Relaxed structures from a DFT study of B at the Σ11 (113)[1-10] symmetric tilt grain boundary in bcc Mo

They can include metastable forms and reference structures, such as a clean host or a free molecule. Learned potentials proposed many of the starting structures, and made any amorphous part.

A periodic cell (BMo168), relaxed in r2SCAN with the first 24 atoms held:
169
Lattice="6.6838 7.3892 0 -6.6838 7.3892 0 0 0 27.1508" pbc="T T T"
Mo -1.114 4.393 0.204
Mo 3.342 4.393 0.204
Mo -5.57 7.175 0.159
Mo -1.114 7.175 0.159
Mo 3.342 7.175 0.159
Mo 1.114 11.782 0.204
Mo -1.114 1.754 0.411
Mo -3.342 9.143 0.411
Mo 1.114 9.143 0.411
Mo -3.342 6.43 1.465
Mo 1.114 6.43 1.465
Mo 5.57 6.43 1.465
Mo -3.342 3.718 1.669
Mo 1.114 3.717 1.669
Mo -1.114 11.107 1.669
Mo -5.57 8.432 25.178
Mo -1.114 8.432 25.178
Mo 3.342 8.432 25.178
Mo 1.114 3.627 25.896
Mo -1.114 11.016 25.896
Mo 3.342 11.016 25.896
Mo -3.342 6.364 26.037
Mo 1.114 6.364 26.037
Mo 5.57 6.364 26.037
Mo -5.57 8.517 2.285
Mo -1.114 8.517 2.285
Mo 3.341 8.517 2.285
Mo -1.115 5.716 2.751
Mo 3.34 5.716 2.751
Mo 1.113 13.106 2.75
Mo -1.116 3.073 3.085
Mo -3.343 10.462 3.084
Mo 1.112 10.462 3.084
Mo -3.342 7.789 3.658
Mo 1.113 7.79 3.658
Mo 5.569 7.789 3.658
Mo -3.343 5.043 4.144
Mo 1.113 5.043 4.146
Mo -1.116 12.432 4.144
Mo 1.114 2.403 4.57
Mo -1.113 9.793 4.571
Mo 3.341 9.793 4.571
Mo -5.571 7.085 5.07
Mo -1.114 7.085 5.071
Mo 3.341 7.086 5.072
Mo -1.115 4.399 5.547
Mo 3.342 4.399 5.547
Mo 1.113 11.79 5.545
Mo -1.115 1.731 5.995
Mo -3.342 9.121 5.994
Mo 1.113 9.121 5.995
Mo -3.341 6.424 6.482
Mo 1.115 6.424 6.481
Mo 5.57 6.424 6.482
Mo -3.341 3.732 6.965
Mo 1.114 3.731 6.967
Mo -1.115 11.121 6.965
Mo -5.57 8.435 7.441
Mo -1.112 8.433 7.444
Mo 3.34 8.433 7.444
Mo -1.11 5.733 7.928
Mo 3.339 5.733 7.929
Mo 1.115 13.124 7.926
Mo -1.114 3.063 8.385
Mo -3.339 10.452 8.385
Mo 1.115 10.458 8.38
Mo -3.337 7.775 8.84
Mo 1.115 7.776 8.845
Mo 5.566 7.775 8.841
Mo 1.115 5.05 9.353
Mo -3.342 5.058 9.353
Mo -1.113 12.448 9.354
Mo 1.115 2.413 9.791
Mo -1.112 9.819 9.797
Mo 3.343 9.819 9.797
Mo -5.569 7.07 10.245
Mo -1.111 7.065 10.252
Mo 3.341 7.065 10.252
Mo -1.112 4.391 10.868
Mo 3.344 4.391 10.869
Mo 1.116 11.797 10.874
Mo -1.106 1.743 11.186
Mo -3.346 9.132 11.186
Mo 1.116 9.157 11.173
Mo -3.34 6.333 11.59
Mo 5.571 6.333 11.591
Mo 1.115 6.357 11.602
Mo 1.115 3.737 12.289
Mo -3.339 3.753 12.298
Mo -1.113 11.141 12.298
Mo -5.568 8.375 12.464
Mo -1.112 8.411 12.459
Mo 3.344 8.412 12.46
Mo -3.325 7.571 13.749
Mo 5.558 7.573 13.749
Mo -1.147 2.917 13.759
B 1.116 5.464 13.758
Mo -1.08 5.593 13.782
Mo 3.311 5.589 13.782
Mo 1.116 7.716 13.754
Mo -3.306 10.305 13.758
Mo 1.115 10.43 13.766
Mo 1.114 13.02 13.873
Mo -5.567 8.357 15.038
Mo -1.115 8.377 15.053
Mo 3.35 8.376 15.053
Mo -3.333 3.709 15.229
Mo 1.116 3.714 15.223
Mo -1.119 11.098 15.229
Mo -3.34 6.292 15.906
Mo 1.115 6.325 15.913
Mo 5.571 6.292 15.905
Mo -1.103 1.699 16.329
Mo -3.349 9.087 16.328
Mo 1.116 9.113 16.342
Mo -1.111 4.345 16.65
Mo 3.343 4.345 16.65
Mo 1.116 11.741 16.655
Mo -5.569 7.014 17.248
Mo -1.114 7.014 17.254
Mo 3.344 7.013 17.254
Mo 1.116 2.36 17.723
Mo -1.114 9.761 17.723
Mo 3.346 9.761 17.723
Mo -3.342 5.002 18.158
Mo 1.115 4.994 18.161
Mo -1.113 12.391 18.158
Mo -3.34 7.712 18.67
Mo 1.115 7.716 18.67
Mo 5.57 7.713 18.67
Mo -1.114 3 19.133
Mo -3.34 10.389 19.133
Mo 1.115 10.396 19.139
Mo -1.111 5.666 19.581
Mo 3.34 5.666 19.581
Mo 1.114 13.056 19.581
Mo -5.57 8.364 20.067
Mo -1.112 8.363 20.067
Mo 3.341 8.363 20.067
Mo 1.114 3.662 20.551
Mo -1.114 11.052 20.552
Mo 3.344 11.052 20.552
Mo -3.342 6.347 21.03
Mo 1.114 6.347 21.032
Mo 5.57 6.347 21.03
Mo -1.113 1.659 21.521
Mo -3.341 9.048 21.521
Mo 1.115 9.049 21.521
Mo -1.114 4.322 21.97
Mo 3.342 4.321 21.97
Mo 1.114 11.713 21.972
Mo -5.57 6.995 22.43
Mo -1.114 6.996 22.429
Mo 3.342 6.996 22.429
Mo 1.114 2.325 22.94
Mo -1.113 9.714 22.94
Mo 3.342 9.715 22.94
Mo -3.343 4.948 23.388
Mo 1.113 4.948 23.386
Mo -1.115 12.337 23.388
Mo -3.342 7.704 23.834
Mo 1.114 7.705 23.835
Mo 5.569 7.705 23.834
Mo -1.115 2.983 24.475
Mo -3.342 10.372 24.475
Mo 1.113 10.372 24.474
Mo -1.113 5.627 24.768
Mo 3.342 5.627 24.767
Mo 1.115 13.017 24.769

A periodic cell (BMo168), relaxed in r2SCAN with the first 24 atoms held:
169
Lattice="6.6838 7.3892 0 -6.6838 7.3892 0 0 0 27.1508" pbc="T T T"
Mo -1.114 4.393 0.204
Mo 3.342 4.393 0.204
Mo -5.57 7.175 0.159
Mo -1.114 7.175 0.159
Mo 3.342 7.175 0.159
Mo 1.114 11.782 0.204
Mo -1.114 1.754 0.411
Mo -3.342 9.143 0.411
Mo 1.114 9.143 0.411
Mo -3.342 6.43 1.465
Mo 1.114 6.43 1.465
Mo 5.57 6.43 1.465
Mo -3.342 3.718 1.669
Mo 1.114 3.717 1.669
Mo -1.114 11.107 1.669
Mo -5.57 8.432 25.178
Mo -1.114 8.432 25.178
Mo 3.342 8.432 25.178
Mo 1.114 3.627 25.896
Mo -1.114 11.016 25.896
Mo 3.342 11.016 25.896
Mo -3.342 6.364 26.037
Mo 1.114 6.364 26.037
Mo 5.57 6.364 26.037
Mo -5.57 8.514 2.285
Mo -1.114 8.514 2.284
Mo 3.342 8.513 2.285
Mo -1.114 5.713 2.75
Mo 3.341 5.713 2.749
Mo 1.114 13.102 2.748
Mo -1.115 3.067 3.082
Mo -3.343 10.457 3.084
Mo 1.113 10.457 3.083
Mo -3.342 7.784 3.657
Mo 1.114 7.784 3.657
Mo 5.57 7.782 3.658
Mo -3.342 5.036 4.142
Mo 1.114 5.036 4.142
Mo -1.114 12.426 4.142
Mo 1.116 2.397 4.567
Mo -1.113 9.785 4.569
Mo 3.343 9.785 4.566
Mo -5.568 7.077 5.069
Mo -1.113 7.078 5.067
Mo 3.342 7.077 5.069
Mo -1.113 4.389 5.541
Mo 3.343 4.39 5.541
Mo 1.114 11.779 5.541
Mo -1.113 1.72 5.993
Mo -3.341 9.109 5.995
Mo 1.115 9.109 5.995
Mo -3.339 6.411 6.479
Mo 1.115 6.411 6.479
Mo 5.572 6.41 6.48
Mo -3.341 3.718 6.961
Mo 1.117 3.718 6.961
Mo -1.112 11.107 6.96
Mo -5.566 8.419 7.436
Mo -1.112 8.418 7.439
Mo 3.341 8.419 7.436
Mo -1.111 5.72 7.918
Mo 3.345 5.718 7.923
Mo 1.116 13.107 7.923
Mo -1.111 3.048 8.377
Mo -3.336 10.439 8.376
Mo 1.115 10.439 8.376
Mo -3.336 7.752 8.846
Mo 1.113 7.752 8.846
Mo 5.572 7.754 8.84
Mo -3.342 5.039 9.348
Mo 1.119 5.039 9.348
Mo -1.111 12.429 9.351
Mo 1.121 2.399 9.783
Mo -1.11 9.795 9.785
Mo 3.341 9.789 9.783
Mo -5.565 7.048 10.249
Mo 3.344 7.048 10.249
Mo -1.111 7.033 10.258
Mo -1.11 4.354 10.811
Mo 3.351 4.377 10.856
Mo 1.114 11.766 10.857
Mo -1.11 1.719 11.17
Mo -3.334 9.116 11.166
Mo 1.114 9.116 11.166
Mo -3.347 6.315 11.626
Mo 1.127 6.313 11.627
Mo 5.574 6.317 11.598
Mo -3.351 3.711 12.255
Mo 1.131 3.71 12.256
Mo -1.111 11.129 12.292
Mo -1.109 8.415 12.446
Mo -5.563 8.385 12.458
Mo 3.344 8.386 12.458
Mo -1.11 5.618 13.339
Mo -1.111 2.95 13.704
Mo 3.301 5.634 13.726
Mo 5.574 7.563 13.745
Mo -3.342 10.395 13.739
Mo 1.121 10.395 13.74
Mo 1.158 13.023 13.728
Mo -3.368 7.646 13.751
Mo 1.152 7.646 13.75
Mo -5.572 8.404 15.046
Mo -1.109 8.398 15.033
Mo 3.354 8.406 15.047
Mo -3.347 3.718 15.19
Mo 1.125 3.719 15.191
Mo -1.11 11.141 15.209
B -1.113 6.208 15.378
Mo -3.331 6.329 15.892
Mo 1.106 6.328 15.891
Mo 5.573 6.31 15.902
Mo -1.11 1.709 16.315
Mo -3.344 9.135 16.331
Mo 1.122 9.135 16.331
Mo -1.111 4.372 16.649
Mo 3.335 4.377 16.628
Mo 1.127 11.766 16.629
Mo -5.565 7.037 17.247
Mo 3.342 7.037 17.247
Mo -1.113 7.118 17.388
Mo 1.108 2.406 17.712
Mo -1.11 9.812 17.715
Mo 3.354 9.795 17.712
Mo -3.338 5.031 18.161
Mo 1.112 5.032 18.161
Mo -1.113 12.423 18.156
Mo 5.571 7.739 18.66
Mo -3.359 7.751 18.678
Mo 1.134 7.751 18.677
Mo -1.112 3.025 19.129
Mo -3.344 10.421 19.132
Mo 1.12 10.421 19.132
Mo -1.113 5.682 19.603
Mo 3.346 5.689 19.575
Mo 1.113 13.079 19.576
Mo -5.573 8.387 20.066
Mo -1.112 8.408 20.1
Mo 3.348 8.387 20.066
Mo 1.116 3.681 20.551
Mo -1.113 11.074 20.552
Mo 3.342 11.07 20.551
Mo -3.342 6.369 21.034
Mo 1.115 6.369 21.034
Mo 5.57 6.366 21.03
Mo -1.113 1.674 21.518
Mo -3.342 9.068 21.524
Mo 1.117 9.068 21.524
Mo -1.115 4.335 21.975
Mo 3.341 4.339 21.97
Mo 1.116 11.728 21.97
Mo -5.571 7.01 22.428
Mo -1.113 7.01 22.433
Mo 3.344 7.011 22.427
Mo 1.115 2.337 22.943
Mo -1.113 9.731 22.949
Mo 3.343 9.726 22.943
Mo -3.343 4.959 23.387
Mo 1.114 4.96 23.386
Mo -1.115 12.35 23.386
Mo -3.342 7.715 23.838
Mo 1.115 7.715 23.838
Mo 5.57 7.713 23.835
Mo -1.114 2.99 24.469
Mo -3.343 10.38 24.474
Mo 1.114 10.38 24.474
Mo -1.113 5.632 24.77
Mo 3.342 5.633 24.767
Mo 1.114 13.023 24.768

A periodic cell (BMo168), relaxed in r2SCAN with the first 24 atoms held:
169
Lattice="6.6838 7.3892 0 -6.6838 7.3892 0 0 0 27.1508" pbc="T T T"
Mo -1.114 4.393 0.204
Mo 3.342 4.393 0.204
Mo -5.57 7.175 0.159
Mo -1.114 7.175 0.159
Mo 3.342 7.175 0.159
Mo 1.114 11.782 0.204
Mo -1.114 1.754 0.411
Mo -3.342 9.143 0.411
Mo 1.114 9.143 0.411
Mo -3.342 6.43 1.465
Mo 1.114 6.43 1.465
Mo 5.57 6.43 1.465
Mo -3.342 3.718 1.669
Mo 1.114 3.717 1.669
Mo -1.114 11.107 1.669
Mo -5.57 8.432 25.178
Mo -1.114 8.432 25.178
Mo 3.342 8.432 25.178
Mo 1.114 3.627 25.896
Mo -1.114 11.016 25.896
Mo 3.342 11.016 25.896
Mo -3.342 6.364 26.037
Mo 1.114 6.364 26.037
Mo 5.57 6.364 26.037
Mo -5.57 8.523 2.283
Mo -1.114 8.524 2.28
Mo 3.342 8.523 2.283
Mo -1.115 5.724 2.748
Mo 3.341 5.725 2.751
Mo 1.113 13.114 2.751
Mo -1.114 3.082 3.089
Mo -3.344 10.473 3.086
Mo 1.114 10.473 3.086
Mo -3.342 7.803 3.653
Mo 1.114 7.803 3.654
Mo 5.57 7.801 3.656
Mo -3.343 5.058 4.145
Mo 1.114 5.058 4.146
Mo -1.115 12.448 4.146
Mo 1.115 2.419 4.569
Mo -1.113 9.813 4.563
Mo 3.343 9.807 4.568
Mo -5.571 7.104 5.071
Mo -1.113 7.105 5.066
Mo 3.343 7.104 5.072
Mo -1.114 4.416 5.541
Mo 3.341 4.42 5.547
Mo 1.116 11.809 5.547
Mo -1.114 1.75 5.997
Mo -3.343 9.144 5.991
Mo 1.116 9.144 5.992
Mo -3.34 6.449 6.479
Mo 1.115 6.45 6.479
Mo 5.571 6.446 6.481
Mo -3.341 3.753 6.966
Mo 1.116 3.753 6.966
Mo -1.113 11.146 6.965
Mo -5.572 8.462 7.442
Mo -1.113 8.481 7.413
Mo 3.346 8.461 7.442
Mo -1.112 5.755 7.907
Mo 3.345 5.761 7.931
Mo 1.114 13.15 7.93
Mo -1.111 3.092 8.388
Mo -3.343 10.488 8.386
Mo 1.121 10.488 8.386
Mo -3.356 7.818 8.834
Mo 1.132 7.818 8.836
Mo 5.571 7.807 8.848
Mo -3.336 5.091 9.35
Mo 1.111 5.092 9.351
Mo -1.112 12.484 9.352
Mo 1.109 2.466 9.807
Mo -1.111 9.875 9.806
Mo 3.353 9.855 9.807
Mo -1.112 7.173 10.127
Mo -5.563 7.097 10.248
Mo 3.341 7.096 10.249
Mo -1.11 4.423 10.875
Mo 3.336 4.431 10.894
Mo 1.127 11.819 10.894
Mo -1.11 1.758 11.2
Mo -3.341 9.185 11.181
Mo 1.121 9.185 11.181
Mo -3.333 6.371 11.607
Mo 1.109 6.371 11.61
Mo 5.574 6.357 11.588
B -1.113 6.26 12.145
Mo -3.351 3.754 12.333
Mo 1.131 3.754 12.334
Mo -1.11 11.192 12.319
Mo -5.568 8.432 12.461
Mo 3.35 8.434 12.461
Mo -1.11 8.451 12.485
Mo -3.36 7.647 13.747
Mo 1.147 7.649 13.748
Mo 5.577 7.566 13.748
Mo -1.11 2.946 13.811
Mo -3.342 10.396 13.787
Mo 1.123 10.397 13.785
Mo 3.308 5.638 13.941
Mo 1.154 13.028 13.937
Mo -1.108 5.603 14.171
Mo -5.56 8.35 15.047
Mo 3.347 8.35 15.048
Mo -1.107 8.376 15.072
Mo -1.109 11.079 15.235
Mo 1.125 3.668 15.265
Mo 3.341 11.057 15.264
Mo -3.339 6.268 15.868
Mo 1.122 6.269 15.869
Mo 5.575 6.271 15.89
Mo -1.109 1.666 16.346
Mo -3.335 9.065 16.348
Mo 1.118 9.066 16.348
Mo -1.108 4.301 16.704
Mo 3.35 4.32 16.671
Mo 1.117 11.709 16.67
Mo -5.563 6.988 17.25
Mo 3.345 6.988 17.25
Mo -1.109 6.978 17.252
Mo 1.121 2.337 17.734
Mo -1.108 9.732 17.735
Mo 3.346 9.726 17.735
Mo -3.34 4.979 18.165
Mo 1.119 4.979 18.165
Mo -1.111 12.369 18.16
Mo -3.336 7.685 18.665
Mo 1.116 7.685 18.665
Mo 5.574 7.686 18.669
Mo -1.11 2.98 19.141
Mo -3.335 10.372 19.142
Mo 1.116 10.373 19.141
Mo -1.111 5.649 19.591
Mo 3.346 5.647 19.586
Mo 1.116 13.037 19.585
Mo -5.565 8.345 20.073
Mo -1.111 8.345 20.073
Mo 3.343 8.345 20.073
Mo 1.118 3.646 20.556
Mo -1.111 11.036 20.557
Mo 3.344 11.036 20.556
Mo -3.339 6.331 21.034
Mo 1.116 6.331 21.035
Mo 5.572 6.33 21.032
Mo -1.111 1.644 21.521
Mo -3.339 9.033 21.52
Mo 1.117 9.033 21.521
Mo -1.112 4.309 21.976
Mo 3.344 4.31 21.977
Mo 1.115 11.7 21.976
Mo -5.568 6.985 22.432
Mo -1.112 6.985 22.434
Mo 3.344 6.985 22.432
Mo 1.116 2.316 22.943
Mo -1.112 9.705 22.942
Mo 3.344 9.705 22.943
Mo -3.342 4.94 23.389
Mo 1.114 4.941 23.389
Mo -1.114 12.33 23.389
Mo -3.341 7.698 23.835
Mo 1.115 7.698 23.835
Mo 5.57 7.697 23.834
Mo -1.114 2.977 24.476
Mo -3.342 10.366 24.475
Mo 1.114 10.366 24.475
Mo -1.113 5.624 24.769
Mo 3.343 5.623 24.77
Mo 1.115 13.012 24.77

A periodic cell (BMo167), relaxed in r2SCAN with the first 24 atoms held:
168
Lattice="6.6838 7.3892 0 -6.6838 7.3892 0 0 0 27.1508" pbc="T T T"
Mo -1.114 4.393 0.204
Mo 3.342 4.393 0.204
Mo -5.57 7.175 0.159
Mo -1.114 7.175 0.159
Mo 3.342 7.175 0.159
Mo 1.114 11.782 0.204
Mo -1.114 1.754 0.411
Mo -3.342 9.143 0.411
Mo 1.114 9.143 0.411
Mo -3.342 6.43 1.465
Mo 1.114 6.43 1.465
Mo 5.57 6.43 1.465
Mo -3.342 3.718 1.669
Mo 1.114 3.717 1.669
Mo -1.114 11.107 1.669
Mo -5.57 8.432 25.178
Mo -1.114 8.432 25.178
Mo 3.342 8.432 25.178
Mo 1.114 3.627 25.896
Mo -1.114 11.016 25.896
Mo 3.342 11.016 25.896
Mo -3.342 6.364 26.037
Mo 1.114 6.364 26.037
Mo 5.57 6.364 26.037
Mo -5.568 8.52 2.301
Mo -1.115 8.519 2.301
Mo 3.342 8.521 2.297
Mo -1.115 5.723 2.766
Mo 3.341 5.722 2.766
Mo 1.114 13.113 2.766
Mo -1.114 3.082 3.102
Mo -3.342 10.47 3.106
Mo 1.112 10.472 3.102
Mo -3.341 7.797 3.68
Mo 1.113 7.798 3.673
Mo 5.572 7.798 3.673
Mo -3.342 5.059 4.168
Mo 1.113 5.056 4.167
Mo -1.113 12.446 4.167
Mo 1.117 2.416 4.596
Mo -1.115 9.805 4.596
Mo 3.343 9.808 4.587
Mo -5.568 7.101 5.102
Mo -1.114 7.101 5.103
Mo 3.343 7.101 5.094
Mo -1.114 4.419 5.579
Mo 3.343 4.415 5.578
Mo 1.116 11.809 5.578
Mo -1.111 1.751 6.026
Mo -3.341 9.134 6.041
Mo 1.115 9.139 6.026
Mo -3.34 6.446 6.531
Mo 1.112 6.445 6.514
Mo 5.577 6.445 6.513
Mo -3.34 3.762 6.998
Mo 1.116 3.754 7.003
Mo -1.112 11.143 7.003
Mo -5.564 8.458 7.49
Mo -1.116 8.457 7.489
Mo 3.344 8.465 7.469
Mo -1.121 5.764 7.982
Mo 3.345 5.763 7.96
Mo 1.127 13.153 7.982
Mo -1.113 3.1 8.422
Mo -3.338 10.476 8.448
Mo 1.121 10.489 8.422
Mo -3.339 7.794 8.935
Mo 1.106 7.808 8.882
Mo 5.585 7.809 8.882
Mo -3.339 5.097 9.435
Mo 1.111 5.089 9.39
Mo -1.106 12.478 9.389
Mo 3.346 9.86 9.82
Mo 1.121 2.461 9.855
Mo -1.112 9.85 9.856
Mo -5.539 7.087 10.333
Mo -1.138 7.087 10.332
Mo 3.346 7.105 10.271
Mo -1.131 4.448 10.916
Mo 3.346 4.442 10.913
Mo 1.139 11.838 10.915
Mo -1.104 1.79 11.204
Mo 1.113 9.178 11.204
Mo -3.338 9.144 11.283
Mo 1.119 6.374 11.629
Mo 5.573 6.373 11.627
Mo -3.339 6.415 12.043
Mo -3.338 3.787 12.338
Mo 1.117 3.808 12.332
Mo -1.109 11.196 12.331
Mo -5.512 8.44 12.51
Mo -1.165 8.438 12.51
Mo 3.346 8.436 12.466
Mo 1.105 7.666 13.739
Mo 5.588 7.666 13.739
Mo -1.109 3.021 13.766
B -3.338 8.092 13.76
Mo -3.338 10.413 13.772
Mo 1.116 10.41 13.765
Mo -1.192 5.696 13.868
Mo 1.199 13.088 13.862
Mo 3.346 5.696 13.973
Mo -5.518 8.367 15.002
Mo -1.157 8.366 15.002
Mo 3.347 8.389 15.034
Mo -3.339 3.7 15.21
Mo 1.105 3.72 15.217
Mo -1.098 11.11 15.218
Mo -3.339 6.327 15.475
Mo 1.113 6.295 15.844
Mo 5.578 6.296 15.845
Mo -3.338 9.056 16.226
Mo -1.105 1.699 16.317
Mo 1.112 9.088 16.317
Mo 3.345 4.344 16.634
Mo -1.135 4.359 16.621
Mo 1.14 11.748 16.622
Mo -5.542 6.999 17.175
Mo -1.136 6.999 17.175
Mo 3.345 7.01 17.215
Mo 1.117 2.365 17.675
Mo -1.109 9.754 17.675
Mo 3.346 9.763 17.71
Mo -3.341 5.005 18.095
Mo 1.111 5.002 18.123
Mo -1.108 12.391 18.124
Mo -3.339 7.697 18.579
Mo 1.107 7.709 18.628
Mo 5.582 7.709 18.627
Mo -1.114 3.005 19.103
Mo -3.339 10.382 19.073
Mo 1.119 10.394 19.102
Mo -1.12 5.67 19.535
Mo 3.344 5.669 19.55
Mo 1.123 13.06 19.536
Mo -5.565 8.36 20.027
Mo -1.116 8.36 20.027
Mo 3.344 8.364 20.043
Mo 1.116 3.661 20.518
Mo -1.113 11.05 20.519
Mo 3.344 11.058 20.529
Mo -3.341 6.346 20.988
Mo 1.112 6.344 21.002
Mo 5.574 6.345 21.001
Mo -1.111 1.655 21.491
Mo -3.34 9.039 21.478
Mo 1.115 9.044 21.491
Mo -1.115 4.322 21.945
Mo 3.343 4.317 21.943
Mo 1.115 11.711 21.945
Mo -5.568 6.995 22.404
Mo -1.113 6.995 22.404
Mo 3.343 6.995 22.411
Mo 1.117 2.321 22.922
Mo -1.115 9.71 22.922
Mo 3.343 9.712 22.928
Mo 1.114 4.948 23.366
Mo -3.342 4.951 23.368
Mo -1.114 12.337 23.368
Mo -3.342 7.7 23.814
Mo 1.113 7.701 23.821
Mo 5.572 7.701 23.821
Mo -1.114 2.982 24.457
Mo -3.343 10.37 24.455
Mo 1.113 10.371 24.457
Mo -1.113 5.626 24.755
Mo 3.343 5.625 24.755
Mo 1.115 13.015 24.755

A periodic cell (Mo168), relaxed in r2SCAN with the first 24 atoms held:
168
Lattice="6.6838 7.3892 0 -6.6838 7.3892 0 0 0 27.1508" pbc="T T T"
Mo -1.114 4.393 0.204
Mo 3.342 4.393 0.204
Mo -5.57 7.175 0.159
Mo -1.114 7.175 0.159
Mo 3.342 7.175 0.159
Mo 1.114 11.782 0.204
Mo -1.114 1.754 0.411
Mo -3.342 9.143 0.411
Mo 1.114 9.143 0.411
Mo -3.342 6.43 1.465
Mo 1.114 6.43 1.465
Mo 5.57 6.43 1.465
Mo -3.342 3.718 1.669
Mo 1.114 3.717 1.669
Mo -1.114 11.107 1.669
Mo -5.57 8.432 25.178
Mo -1.114 8.432 25.178
Mo 3.342 8.432 25.178
Mo 1.114 3.627 25.896
Mo -1.114 11.016 25.896
Mo 3.342 11.016 25.896
Mo -3.342 6.364 26.037
Mo 1.114 6.364 26.037
Mo 5.57 6.364 26.037
Mo -5.57 8.521 2.287
Mo -1.114 8.521 2.287
Mo 3.341 8.521 2.287
Mo -1.115 5.722 2.753
Mo 3.34 5.722 2.753
Mo 1.113 13.111 2.753
Mo -1.116 3.08 3.089
Mo -3.344 10.469 3.089
Mo 1.112 10.469 3.089
Mo -3.342 7.799 3.66
Mo 1.113 7.798 3.66
Mo 5.569 7.798 3.66
Mo -3.344 5.054 4.149
Mo 1.112 5.054 4.149
Mo -1.116 12.443 4.149
Mo 1.114 2.415 4.575
Mo -1.114 9.804 4.575
Mo 3.342 9.804 4.575
Mo -5.571 7.098 5.077
Mo -1.115 7.099 5.077
Mo 3.341 7.098 5.077
Mo -1.115 4.414 5.553
Mo 3.341 4.414 5.553
Mo 1.113 11.803 5.553
Mo -1.115 1.747 6
Mo -3.343 9.137 6
Mo 1.113 9.137 6
Mo -3.342 6.442 6.487
Mo 1.114 6.442 6.487
Mo 5.57 6.441 6.487
Mo -3.342 3.75 6.973
Mo 1.114 3.75 6.973
Mo -1.114 11.139 6.973
Mo -5.57 8.456 7.449
Mo -1.114 8.456 7.449
Mo 3.342 8.456 7.449
Mo -1.114 5.754 7.937
Mo 3.342 5.754 7.937
Mo 1.114 13.144 7.937
Mo -1.113 3.089 8.393
Mo -3.341 10.478 8.393
Mo 1.115 10.478 8.393
Mo -3.342 7.802 8.851
Mo 1.114 7.802 8.851
Mo 5.57 7.802 8.851
Mo -3.342 5.084 9.363
Mo 1.114 5.084 9.363
Mo -1.114 12.473 9.363
Mo 1.115 2.459 9.808
Mo -1.113 9.849 9.808
Mo 3.343 9.848 9.808
Mo -5.57 7.091 10.255
Mo -1.114 7.092 10.255
Mo 3.343 7.092 10.255
Mo -1.112 4.424 10.894
Mo 3.343 4.424 10.894
Mo 1.115 11.813 10.894
Mo -1.113 1.779 11.19
Mo -3.341 9.168 11.19
Mo 1.115 9.168 11.19
Mo -3.341 6.358 11.604
Mo 1.115 6.358 11.604
Mo 5.571 6.358 11.604
Mo -3.341 3.778 12.322
Mo 1.115 3.779 12.322
Mo -1.114 11.168 12.322
Mo -5.569 8.427 12.459
Mo -1.113 8.427 12.459
Mo 3.343 8.427 12.459
Mo -3.34 7.625 13.733
Mo 1.117 7.626 13.734
Mo 5.573 7.625 13.733
Mo -1.114 3.017 13.777
Mo -3.342 10.406 13.777
Mo 1.114 10.406 13.777
Mo -1.114 5.655 13.994
Mo 3.342 5.655 13.993
Mo 1.114 13.044 13.988
Mo -5.567 8.371 15.039
Mo -1.112 8.371 15.039
Mo 3.345 8.371 15.039
Mo -3.341 3.693 15.242
Mo 1.115 3.693 15.242
Mo -1.113 11.082 15.242
Mo -3.342 6.279 15.861
Mo 1.115 6.278 15.86
Mo 5.571 6.279 15.861
Mo -1.113 1.688 16.328
Mo -3.341 9.077 16.328
Mo 1.115 9.077 16.328
Mo -1.113 4.329 16.664
Mo 3.343 4.329 16.664
Mo 1.115 11.718 16.664
Mo -5.569 7 17.234
Mo -1.113 7 17.233
Mo 3.343 7 17.233
Mo 1.116 2.354 17.724
Mo -1.112 9.743 17.724
Mo 3.344 9.743 17.724
Mo -3.343 4.993 18.149
Mo 1.114 4.993 18.149
Mo -1.114 12.383 18.149
Mo -3.341 7.699 18.652
Mo 1.114 7.698 18.652
Mo 5.57 7.699 18.652
Mo -1.113 2.994 19.128
Mo -3.341 10.383 19.128
Mo 1.115 10.383 19.128
Mo -1.114 5.659 19.575
Mo 3.342 5.659 19.575
Mo 1.114 13.048 19.575
Mo -5.57 8.354 20.062
Mo -1.114 8.354 20.062
Mo 3.342 8.354 20.062
Mo 1.114 3.656 20.548
Mo -1.114 11.045 20.548
Mo 3.342 11.045 20.548
Mo -3.342 6.339 21.024
Mo 1.114 6.339 21.024
Mo 5.57 6.339 21.024
Mo -1.113 1.651 21.513
Mo -3.341 9.04 21.513
Mo 1.115 9.04 21.513
Mo -1.115 4.317 21.968
Mo 3.341 4.316 21.968
Mo 1.113 11.706 21.968
Mo -5.57 6.991 22.426
Mo -1.114 6.991 22.425
Mo 3.342 6.991 22.425
Mo 1.114 2.32 22.938
Mo -1.114 9.709 22.938
Mo 3.342 9.709 22.938
Mo -3.343 4.945 23.384
Mo 1.113 4.945 23.384
Mo -1.115 12.334 23.384
Mo -3.342 7.701 23.831
Mo 1.114 7.701 23.831
Mo 5.57 7.701 23.831
Mo -1.115 2.98 24.471
Mo -3.343 10.369 24.471
Mo 1.113 10.369 24.471
Mo -1.113 5.626 24.766
Mo 3.343 5.625 24.766
Mo 1.115 13.015 24.766
